Relaxed structures from a DFT study of these cases:
- an O vacancy near the interface of amorphous HfO2 on amorphous InGaZn4O7
- an O vacancy with added H near the interface of amorphous HfO2 on amorphous InGaZn4O7

They can include metastable forms and reference structures, such as a clean host or a free molecule. Learned potentials proposed many of the starting structures, and made any amorphous part.

A periodic cell (Ga11HHf40In11O156Zn44, charge +3), relaxed in HSE06:
263
Lattice="11 0 0 0 11 0 0 0 26.5684" pbc="T T T"
Zn 9.745 0.605 0.082
O 9.52 9.521 0.396
O 0.018 7.149 0.508
O 3.122 6.457 0.601
H 8.506 9.441 0.569
In 1.181 2.484 0.864
Zn 7.718 6.485 0.925
O 7.041 9.389 0.929
O 2.237 9.85 1.027
Zn 4.758 2.173 1.202
O 6.284 5.297 1.17
Zn 3.384 8.364 1.42
O 5.112 0.329 1.466
O 1.369 4.479 1.474
O 10.387 1.702 1.708
In 7.158 0.243 1.918
Zn 4.432 5.652 1.948
Zn 10.09 8.035 2.109
Zn 3.249 0.015 2.194
O 4.799 3.638 2.389
O 2.397 1.809 2.478
Zn 6.428 8.41 2.523
Zn 6.802 4.051 2.645
O 8.921 4.379 2.565
O 8.246 7.329 2.577
O 7.478 2.057 2.762
Ga 9.233 2.617 2.799
O 4.647 7.671 2.767
Zn 1.332 5.28 3.208
O 10.945 6.584 3.572
O 3.269 5.563 3.67
O 6.98 10.01 3.684
Zn 0.895 1.873 3.757
O 10.208 9.204 3.828
In 3.501 3.316 3.895
O 3.795 10.595 4.004
In 8.864 5.822 4.077
O 9.988 1.944 4.418
O 1.534 3.61 4.438
Ga 3.753 7.201 4.393
Zn 5.552 0.115 4.458
O 6.94 4.867 4.494
O 2.187 8.344 4.472
Zn 10.134 10.986 4.626
Ga 0.371 7.97 4.7
Zn 8.247 8.978 4.787
O 4.883 2.136 4.969
O 1.159 0.301 5.124
Ga 2.608 10.021 5.209
Zn 6.31 3.361 5.467
O 8.169 7.242 5.6
O 5.003 7.437 5.688
O 9.886 5.004 5.804
Zn 0.869 4.73 5.968
O 8.865 10.463 6.048
Zn 9.489 3.102 6.089
Zn 6.421 6.127 6.059
O 5.93 10.894 6.397
O 2.134 6.033 6.506
O 10.968 7.991 6.477
Ga 1.093 1.371 6.681
Zn 4.59 1.391 6.746
O 7.706 2.437 6.664
O 5.273 4.518 6.85
Zn 5.268 9.001 6.804
Ga 7.622 0.548 6.908
O 0.342 3.005 6.934
O 3.249 9.526 6.871
In 9.388 6.592 7.282
O 2.778 1.145 7.369
Zn 10.194 9.605 7.364
Zn 3.614 5.288 7.482
O 0.017 0.338 7.739
Zn 1.861 7.578 7.655
O 7.548 5.564 7.919
In 6.5 3.705 8.414
O 6.31 8.367 8.352
O 5.196 2.047 8.479
Ga 2.633 10.454 8.457
O 7.691 0.284 8.705
Zn 0.61 3.908 8.735
O 10.599 5.576 8.703
O 9.336 8.406 8.691
O 1.377 9.102 8.788
O 2.573 4.133 8.923
O 3.468 6.91 8.903
Zn 3.278 2.352 9.227
Zn 5.749 0.542 9.547
Ga 0.239 0.929 9.479
Zn 4.615 8.356 9.488
O 4.189 10.259 9.549
In 6.727 6.471 9.596
O 2.045 0.757 9.81
In 7.67 9.362 9.776
O 10.746 2.603 9.891
O 5.343 4.902 9.993
In 10.853 8.915 10.247
Zn 8.259 1.391 10.4
O 7.362 3.147 10.363
In 3.297 5.486 10.443
O 10.107 10.86 10.383
Ga 10.256 5.907 10.452
O 8.409 6.114 10.861
O 6.073 7.994 10.853
O 6.911 0.01 11.048
O 4.05 2.104 11.046
O 0.514 7.13 11.014
Zn 5.578 3.349 11.334
In 3.388 0.015 11.496
O 8.902 8.86 11.459
Zn 8.416 4.27 11.634
O 10.424 4.577 11.735
Zn 10.815 2.651 11.853
O 1.663 9.841 11.901
O 2.293 4.603 12.087
O 3.724 6.905 12.067
Zn 2.074 7.974 12.055
Zn 9.364 10.63 12.205
O 9.102 1.633 12.252
Zn 2.783 2.687 12.478
Zn 8.257 7.376 12.523
Ga 5.168 7.977 12.547
O 4.727 9.76 12.53
Zn 6.374 10.795 12.903
Zn 0.592 5.521 13.045
O 5.17 4.032 13.113
O 1.031 1.837 13.155
O 3.775 0.98 13.453
Zn 3.555 5.204 13.521
O 6.493 7.039 13.45
Zn 1.06 10.839 13.544
O 8.202 4.131 13.572
O 6.579 1.623 13.738
O 1.391 7.255 13.705
Ga 8.294 2.297 13.817
O 9.552 6.7 13.841
O 10.222 10.037 13.828
Zn 6.484 5.062 14.059
Zn 10.723 8.179 14.262
O 7.18 9.619 14.258
O 3.038 3.255 14.458
Zn 4.077 10.364 14.646
Hf 4.882 2.266 14.656
O 0.026 4.368 14.663
O 4.494 8.376 14.74
O 2.107 10.008 15.006
O 9.319 1.532 15.126
Hf 1.204 2.821 15.08
Hf 9.328 5.321 15.327
O 3.172 5.931 15.299
Hf 8.753 10.379 15.334
Hf 2.552 7.856 15.35
Hf 6.514 7.889 15.5
O 7.334 5.958 15.639
O 5.31 3.884 15.899
O 4.826 0.763 16.04
O 0.634 7.968 16.085
O 8.484 8.396 16.07
O 8.307 3.811 16.236
O 0.865 1.305 16.273
O 7.59 0.482 16.561
O 10.28 10.066 16.573
O 2.02 3.534 16.844
Hf 3.595 4.798 16.926
O 5.353 6.539 16.97
O 5.887 9.09 17.025
Hf 1.315 10.38 16.982
O 9.864 6.068 17.137
Hf 8.861 2.079 17.16
O 2.875 8.777 17.196
Hf 6.707 4.709 17.357
Hf 10.088 8.092 17.363
Hf 5.897 0.053 17.671
O 10.357 3.515 18.018
Hf 4.465 7.922 18.175
O 10.184 1.036 18.341
O 7.335 2.815 18.268
O 3.045 6.187 18.275
O 2.086 0.571 18.384
Hf 1.047 2.276 18.353
O 4.964 4.216 18.394
O 0.326 9.38 18.622
O 7.756 5.827 18.77
O 8.789 8.647 18.875
O 7.525 0.186 19.018
O 4.709 9.863 18.983
Hf 9.657 5.073 19.144
O 5.171 1.444 19.203
O 2.359 3.695 19.316
O 0.468 6.845 19.403
Hf 9.432 10.577 19.532
O 5.707 7.399 19.765
Hf 4.263 3.186 19.98
Hf 1.988 5.61 20.01
Hf 7.264 1.928 20.224
Hf 7.739 7.586 20.18
O 8.698 3.615 20.318
Hf 1.19 8.687 20.294
O 0.666 2.021 20.462
O 2.927 7.547 20.494
Hf 4.422 10.916 20.605
O 10.998 4.627 20.705
O 9.025 1.066 20.827
O 9.152 6.42 20.879
O 5.986 3.373 21.015
O 2.502 10.155 21.015
O 0.029 10.331 21.017
O 3.703 4.97 21.131
O 3.436 1.637 21.186
O 8.505 9.495 21.282
O 6.226 0.486 21.411
Hf 10.043 2.69 21.492
Hf 4.796 7.378 21.596
Hf 1.637 0.823 21.754
O 4.85 9.391 21.937
O 0.28 8.05 22.061
O 6.848 7.961 22.064
O 1.51 5.832 22.286
Hf 10.354 5.778 22.366
O 5.908 5.883 22.531
O 7.967 2.505 22.605
Hf 6.768 9.999 22.642
Hf 9.971 9.881 22.737
Hf 6.66 4.067 22.817
O 10.893 1.132 22.886
Hf 3.151 4.711 23.075
O 2.127 3.045 23.165
O 10.488 3.837 23.164
O 8.449 5.45 23.325
O 3.65 7.072 23.275
O 4.781 3.498 23.519
Hf 1.599 7.532 23.536
O 8.431 10.859 23.587
O 9.018 8.233 23.686
O 2.273 0.567 23.801
Hf 7.254 7.046 23.948
O 5.897 0.568 24.185
O 0.28 9.375 24.406
Hf 7.738 1.558 24.504
Hf 0.615 2.324 24.469
O 0.089 6.563 24.461
O 6.355 8.925 24.45
Hf 3.915 1.857 24.566
O 7.331 3.601 24.838
Zn 9.286 4.121 24.829
O 2.534 5.626 24.85
O 9.59 2.007 25.133
O 5.772 6.124 25.111
O 2.496 8.434 25.094
Hf 4.071 7.095 25.434
Hf 9.987 8.054 25.494
Hf 2.022 10.351 25.595
O 3.892 0.091 25.698
O 2.37 2.584 25.688
O 0.102 4.015 25.757
O 8.363 6.907 25.784
O 0.638 0.779 26.047
O 5.015 2.71 26.018
Zn 5.992 4.363 26.04
Hf 5.78 10.231 25.967
O 7.529 0.638 26.373
Hf 1.18 5.618 26.423
O 4.737 8.587 26.545

A periodic cell (Ga11Hf40In11O157Zn44), relaxed in r2SCAN:
263
Lattice="11 0 0 0 11 0 0 0 26.5684" pbc="T T T"
O 4.554 8.585 0.004
Zn 9.995 0.877 0.355
O 3.163 6.356 0.528
O 0.081 6.983 0.48
O 9.575 9.087 0.802
In 1.567 2.553 0.857
O 6.876 9.099 0.957
Zn 7.37 7.179 1.067
O 2.11 9.878 1.089
O 6.305 5.545 1.225
Zn 3.075 8.256 1.346
Zn 5.645 1.952 1.427
O 5.18 0.049 1.53
O 1.51 4.517 1.454
In 8.07 10.738 1.82
O 10.736 2.002 1.883
Zn 4.447 5.655 1.94
Zn 3.308 0.004 2.139
Zn 10.277 7.76 2.169
O 4.923 3.613 2.32
O 2.534 1.762 2.523
Zn 5.609 9.172 2.497
O 7.307 2.037 2.57
Zn 6.863 4.211 2.61
O 8.913 4.279 2.611
Ga 9.118 2.479 2.748
O 8.437 7.317 2.747
O 4.372 7.74 2.736
Zn 1.399 5.194 3.229
Zn 0.806 1.851 3.634
O 0.072 6.512 3.649
O 3.336 5.499 3.682
O 6.99 10.008 3.651
In 3.564 3.24 3.779
O 10.263 9.123 3.909
O 3.961 10.518 3.967
In 8.931 5.73 4.094
Zn 5.72 0.322 4.324
Zn 8.211 8.664 4.347
O 9.848 1.891 4.434
O 1.568 3.526 4.423
Ga 3.708 7.174 4.409
O 6.955 4.891 4.522
O 2.196 8.348 4.534
Zn 9.961 10.937 4.48
Ga 0.408 7.944 4.784
O 1.221 0.317 5.037
O 4.939 2.112 4.954
Ga 2.678 10.06 5.142
Zn 6.314 3.377 5.43
O 8.19 7.203 5.64
O 4.993 7.428 5.68
O 9.927 4.951 5.84
Zn 0.906 4.648 5.932
Zn 9.477 3.049 6.043
Zn 6.445 6.153 6.026
O 8.884 10.488 6.06
O 5.947 10.91 6.351
O 2.139 5.996 6.48
Ga 1.115 1.327 6.595
O 0.025 7.943 6.575
Zn 4.601 1.34 6.722
O 7.683 2.451 6.701
Zn 5.32 9.041 6.693
O 5.299 4.524 6.846
O 3.278 9.578 6.846
Ga 7.635 0.533 6.884
O 0.325 2.936 6.932
In 9.407 6.563 7.285
Zn 10.113 9.587 7.274
O 2.794 1.197 7.377
Zn 3.638 5.269 7.428
O 0.186 0.199 7.735
Zn 1.85 7.537 7.654
O 7.59 5.524 7.948
O 6.316 8.368 8.297
In 6.548 3.66 8.375
Ga 2.621 10.457 8.423
O 5.196 2.033 8.473
O 7.695 0.288 8.704
Zn 0.61 3.879 8.691
O 10.633 5.562 8.718
O 9.352 8.407 8.702
O 2.563 4.12 8.902
O 3.508 6.867 8.855
O 1.519 9.01 8.9
Zn 3.283 2.341 9.184
Ga 0.248 0.915 9.44
Zn 4.602 8.367 9.379
Zn 5.761 0.536 9.533
O 4.203 10.266 9.533
In 6.705 6.46 9.565
O 2.049 0.752 9.823
In 7.669 9.351 9.754
O 10.714 2.584 9.86
O 5.346 4.876 10.007
In 10.88 8.91 10.225
Zn 8.278 1.365 10.389
O 7.371 3.117 10.373
In 3.297 5.467 10.418
O 10.11 10.865 10.378
Ga 10.248 5.886 10.457
O 6.05 8.002 10.809
O 8.397 6.109 10.867
O 4.036 2.121 11.038
O 6.902 0.005 11.057
O 0.492 7.109 11.06
Zn 5.58 3.335 11.32
In 3.386 0.005 11.471
O 8.896 8.863 11.468
Zn 8.393 4.257 11.624
O 10.406 4.546 11.741
Zn 10.803 2.625 11.823
O 1.65 9.822 11.906
Zn 2.076 7.962 12.049
O 2.269 4.596 12.078
O 3.719 6.883 12.075
Zn 9.365 10.618 12.21
O 9.098 1.611 12.265
Zn 2.754 2.673 12.45
Zn 8.256 7.375 12.513
Ga 5.173 7.968 12.5
O 4.726 9.75 12.54
Zn 6.387 10.781 12.911
Zn 0.586 5.52 13.026
O 1.009 1.814 13.134
O 5.157 4.026 13.107
O 3.755 0.967 13.448
O 6.493 7.048 13.431
Zn 3.535 5.193 13.516
Zn 1.055 10.825 13.539
O 8.182 4.121 13.562
O 6.564 1.618 13.748
O 1.393 7.245 13.708
Ga 8.288 2.283 13.831
O 9.546 6.696 13.826
O 10.22 10.021 13.841
Zn 6.459 5.074 14.032
Zn 10.721 8.164 14.283
O 7.177 9.618 14.277
O 3.004 3.244 14.425
O 0.007 4.357 14.645
Zn 4.074 10.353 14.624
Hf 4.858 2.269 14.655
O 4.494 8.38 14.766
O 2.097 9.991 14.994
O 9.327 1.527 15.141
Hf 1.176 2.8 15.067
Hf 9.298 5.302 15.297
O 3.172 5.913 15.299
Hf 2.557 7.844 15.356
Hf 8.763 10.353 15.364
Hf 6.507 7.893 15.521
O 7.297 5.948 15.612
O 5.258 3.871 15.91
O 4.805 0.765 16.042
O 0.638 7.919 16.095
O 8.48 8.375 16.097
O 8.268 3.79 16.21
O 0.864 1.275 16.254
O 7.582 0.472 16.567
O 10.298 10.022 16.591
O 1.992 3.524 16.83
Hf 3.553 4.8 16.955
O 5.344 6.564 16.982
Hf 1.324 10.374 16.988
O 9.82 6.037 17.088
O 5.89 9.105 17.051
Hf 8.825 2.087 17.184
O 2.875 8.798 17.186
Hf 6.689 4.721 17.36
Hf 10.128 8.036 17.423
Hf 5.876 0.076 17.687
O 10.327 3.515 18.021
Hf 4.447 7.935 18.199
O 10.166 1.021 18.331
O 7.303 2.838 18.282
O 3.012 6.217 18.272
O 2.08 0.583 18.389
Hf 1.014 2.278 18.378
O 4.944 4.257 18.407
O 0.365 9.363 18.634
O 7.736 5.831 18.737
O 8.79 8.663 18.888
O 7.494 0.227 19.036
O 4.658 9.904 18.976
Hf 9.645 5.116 19.138
O 5.146 1.487 19.203
O 0.32 6.766 19.233
O 2.318 3.738 19.298
Hf 9.39 10.597 19.553
O 5.682 7.434 19.791
Hf 4.238 3.234 19.997
Hf 1.89 5.634 20.024
Hf 7.71 7.656 20.244
Hf 7.23 1.973 20.287
O 8.685 3.629 20.322
Hf 1.174 8.773 20.348
O 0.615 2.026 20.454
O 2.862 7.568 20.473
Hf 4.385 10.966 20.604
O 10.975 4.657 20.727
O 8.99 1.087 20.858
O 9.078 6.423 20.89
O 5.946 3.436 21.046
O 10.972 10.37 21.022
O 2.459 10.213 21.075
O 3.4 1.698 21.164
O 3.628 4.976 21.156
O 8.424 9.503 21.272
O 6.183 0.533 21.434
Hf 10.014 2.727 21.522
Hf 4.739 7.372 21.633
Hf 1.619 0.917 21.85
O 4.851 9.421 21.856
O 0.182 7.991 21.961
O 6.806 7.946 22.128
O 1.495 5.881 22.261
Hf 10.295 5.83 22.401
O 7.882 2.542 22.632
O 5.743 5.877 22.582
Hf 6.68 10.016 22.692
Hf 9.923 9.941 22.754
O 10.819 1.155 22.931
O 1.805 3.03 22.874
Hf 6.577 4.084 22.914
Hf 2.977 4.545 23.052
O 10.352 3.888 23.197
O 8.344 5.5 23.341
O 3.607 7.501 23.323
O 4.678 3.428 23.547
Hf 1.554 7.62 23.536
O 8.358 10.915 23.564
O 8.99 8.32 23.752
O 2.296 0.688 23.855
Hf 7.217 7.086 24.057
O 0.47 9.455 24.081
O 5.798 0.573 24.187
O 0.011 6.575 24.381
Hf 0.583 2.386 24.491
O 6.244 8.921 24.486
Hf 7.706 1.524 24.625
O 2.542 5.682 24.686
Hf 4.06 1.803 24.757
O 7.304 3.607 24.924
Zn 9.223 4.17 24.895
O 5.731 6.087 25.14
O 9.566 1.967 25.256
Hf 4.051 7.131 25.382
O 2.19 8.265 25.364
O 2.453 2.91 25.488
Hf 9.965 7.998 25.554
Hf 1.899 10.306 25.644
O 0.066 4.054 25.708
O 3.783 0.048 25.811
O 8.295 6.96 25.855
O 0.839 1.001 26.1
Hf 5.713 10.206 26.109
O 5.157 2.603 26.216
Zn 6.027 4.399 26.228
O 7.341 0.503 26.334
Hf 1.258 5.575 26.353
O 10.361 9.866 26.386
